Relaxed surfaces of Ba2BiCdO6 (I4/m)

Miller indices refer to the conventional cell with roughly a = 5.9 Å, c = 8.8 Å. A slab's termination, or an adsorbate's site, needn't be the most stable one. Unless it was free, the lattice is the bulk crystal's, which may come from another functional.

A (101) slab (12 Ba, 6 Bi, 6 Cd and 36 O atoms), relaxed in r2SCAN with the first 22 atoms held:
60
Lattice="5.9951 0 0 0 10.4778 0 0 0 30.5504" pbc="T T F"
Bi 2.998 1.809 12.817
Bi 0 7.048 12.817
O 4.659 1.086 13.853
O 1.662 6.325 13.853
O 2.998 3.52 14.01
Ba 0 3.571 14.046
O 0 8.759 14.01
Ba 2.998 8.81 14.046
O 1.734 0.858 14.18
O 4.732 6.097 14.18
Cd 0 0.094 15.275
Cd 2.998 5.333 15.275
O 1.263 4.568 16.371
O 4.261 9.807 16.371
O 0 1.906 16.54
Ba 2.998 1.856 16.504
Ba 0 7.094 16.504
O 2.998 7.145 16.54
O 4.333 4.34 16.698
O 1.336 9.579 16.698
Bi 0 3.617 17.734
Bi 2.998 8.856 17.734
Bi 5.896 0.017 7.871
O 1.387 4.352 8.7
O 2.705 4.768 8.933
O 1.606 9.965 8.863
O 5.545 1.712 9.004
O 4.752 9.252 9.03
O 2.824 6.146 9.087
Ba 2.866 1.779 9.381
Ba 5.983 6.972 9.37
Cd 2.98 8.832 10.281
Cd 5.956 3.437 10.38
O 4.122 2.92 11.393
O 1.263 7.997 11.367
O 3.154 0.161 11.537
O 0.059 5.351 11.463
O 4.376 7.701 11.642
O 1.34 2.388 11.663
Ba 5.966 10.463 11.682
Ba 3.006 5.338 11.817
Ba 2.989 5.327 18.733
Ba 0.029 0.202 18.868
O 1.619 2.964 18.908
O 4.655 8.277 18.888
O 2.841 0.027 19.013
O 5.936 5.314 19.087
O 4.732 2.668 19.183
O 1.873 7.746 19.158
Cd 0.039 7.228 20.17
Cd 3.015 1.833 20.27
Ba 0.013 3.693 21.18
Ba 3.129 8.887 21.169
O 1.244 1.413 21.52
O 3.171 4.519 21.464
O 0.45 8.954 21.546
O 3.29 5.897 21.617
O 4.389 0.7 21.687
O 4.608 6.313 21.85
Bi 0.099 0.17 22.68

A (101) slab (6 Ba, 3 Bi, 3 Cd and 18 O atoms), relaxed in r2SCAN with the first 10 atoms held:
30
Lattice="5.9951 0 0 -2.9975 5.2389 0 0 0 29.455" pbc="T T F"
O 4.261 2.76 12.817
Ba 0 0.047 12.951
O 2.998 0.098 12.986
O 1.336 2.531 13.144
Bi 2.998 1.809 14.18
O 4.659 1.086 15.216
O 2.998 3.52 15.374
Ba 0 3.571 15.409
O 1.734 0.858 15.543
Cd 0 0.094 16.638
O 1.377 1.093 8.142
Ba 0.022 3.508 8.119
O 4.352 0.69 8.232
O 3.165 3.501 8.191
Bi 0.011 0.019 9.23
Ba 3.01 1.771 10.38
O -1.347 4.529 10.374
O -0.067 1.737 10.483
O 1.691 4.28 10.584
Cd -0.001 3.528 11.749
Ba 2.986 1.86 17.714
O 1.236 4.671 17.817
O 0.165 1.894 18.049
O -1.663 4.168 18.115
Bi 0.05 3.646 19.206
Ba 0.097 0.209 20.106
O 1.845 3.211 20.193
O 2.737 0.197 20.26
O -0.848 2.583 20.818
Cd 3.208 2.002 21.171

A (001) slab (6 Ba, 3 Bi, 3 Cd and 18 O atoms), relaxed in r2SCAN with the first 15 atoms held:
30
Lattice="6.0359 0 0 -0.0812 6.0353 0 0 0 28.2355" pbc="T T F"
O 1.525 1.545 11.857
Cd 0 0 12.139
O 4.462 1.552 12.139
Bi 2.977 3.018 12.139
O 1.492 4.483 12.139
O 4.43 4.49 12.421
O 2.779 2.817 14.207
Ba 3.018 0 14.259
O 0.198 0.201 14.31
Ba -0.041 3.018 14.259
O 4.502 4.563 16.096
Bi 0 0 16.378
O 4.551 1.465 16.378
Cd 2.977 3.018 16.378
O 1.404 4.57 16.378
Bi 0.083 0.084 7.896
O 4.522 1.534 7.934
Cd 2.889 2.928 7.906
O 1.473 4.542 7.934
O 1.438 1.457 8.42
O 5.59 5.666 9.834
O 3.247 3.291 10.041
Ba 3.012 0.001 10.117
Ba -0.04 3.012 10.117
O 1.465 1.485 16.746
Ba 3.06 0.018 18.278
Ba -0.023 3.06 18.278
O 5.737 5.815 18.451
O 3.208 3.252 18.735
O 2.406 2.438 19.502
